Relaxed point defects in HfZrO4 (P-4m2)

Each is one defect in a periodic cell, named by the atoms that it adds and removes. Nearby atoms may have rearranged, and its site needn't be the most stable one. Unless it was free, the lattice is the bulk crystal's, which may come from another functional.

One O vacancy (Hf16O63Zr16), relaxed in r2SCAN:
95
Lattice="0 0 10.4308 -7.1778 -7.1778 -5.2154 7.1778 -7.1778 5.2154" pbc="T T T"
O -5.384 -7.184 -3.645
O -3.624 -8.909 -1.588
O -3.579 -5.383 -1.583
O -1.806 -10.745 -1.019
O -1.793 -7.184 -1.028
O -5.431 -7.055 -1.021
O -1.793 -3.582 -1.028
Hf -3.602 -7.161 -0.033
Hf -3.602 -3.606 -0.033
O -3.595 -8.957 1.001
O 0 -8.962 1.012
O -3.606 -5.383 1.016
O 0 -5.383 1.009
O 0 -1.805 1.012
O 0 -12.561 1.058
O -1.794 -10.761 1.57
O 1.794 -10.761 1.57
O -5.4 -7.186 1.577
O -1.797 -7.172 1.558
O 1.797 -7.172 1.558
O -1.797 -3.594 1.558
O 1.797 -3.594 1.558
Zr -1.703 -12.561 2.639
Zr 1.703 -12.561 2.639
Zr -1.782 -8.963 2.574
Zr 1.782 -8.963 2.574
Zr -5.376 -5.383 2.593
Zr -1.8 -5.383 2.601
Zr 1.8 -5.383 2.601
Zr -1.782 -1.803 2.574
Zr 1.782 -1.803 2.574
O -3.554 -9.036 3.628
O 0 -8.981 3.648
O 3.554 -9.036 3.628
O -3.597 -5.383 3.625
O 0 -5.383 3.625
O 3.597 -5.383 3.625
O 0 -1.786 3.648
O -1.747 -10.89 4.194
O 1.747 -10.89 4.194
O -5.372 -7.2 4.197
O -1.798 -7.176 4.182
O 1.798 -7.176 4.182
O 5.372 -7.2 4.197
O -1.798 -3.591 4.182
O 1.798 -3.591 4.182
Hf 0 -10.732 5.244
Hf -3.581 -7.175 5.226
Hf 0 -7.168 5.201
Hf 3.581 -7.175 5.226
Hf -3.581 -3.592 5.226
Hf 0 -3.598 5.201
Hf 3.581 -3.592 5.226
Hf 0 -0.034 5.244
O 0 -12.561 6.161
O -3.583 -8.988 6.216
O 3.583 -8.988 6.216
O 0 -8.941 6.247
O -3.55 -5.383 6.205
O 0 -5.383 6.216
O 3.55 -5.383 6.205
O 0 -1.826 6.247
O -1.778 -10.759 6.793
O 1.778 -10.759 6.793
O -1.805 -7.181 6.781
O 1.805 -7.181 6.781
O 5.384 -7.184 6.785
O -1.805 -3.586 6.781
O 1.805 -3.586 6.781
Zr -1.804 -8.963 7.828
Zr 1.804 -8.963 7.828
Zr -1.814 -5.383 7.811
Zr 1.814 -5.383 7.811
Zr -1.804 -1.804 7.828
Zr 1.804 -1.804 7.828
O 3.624 -8.909 8.843
O 0 -5.383 8.846
O 3.579 -5.383 8.848
O 0 -12.561 8.854
O 0 -8.98 8.856
O 0 -1.787 8.856
O 1.806 -10.745 9.412
O 1.793 -7.184 9.402
O 5.431 -7.055 9.41
O 1.793 -3.582 9.402
Hf 0 -10.756 10.426
Hf 0 -7.165 10.41
Hf 3.602 -7.161 10.398
Hf 0 -3.602 10.41
Hf 3.602 -3.606 10.398
Hf 0 -0.011 10.426
O 3.595 -8.957 11.431
O 3.606 -5.383 11.447
O 5.4 -7.186 12.008
Zr 5.376 -5.383 13.024
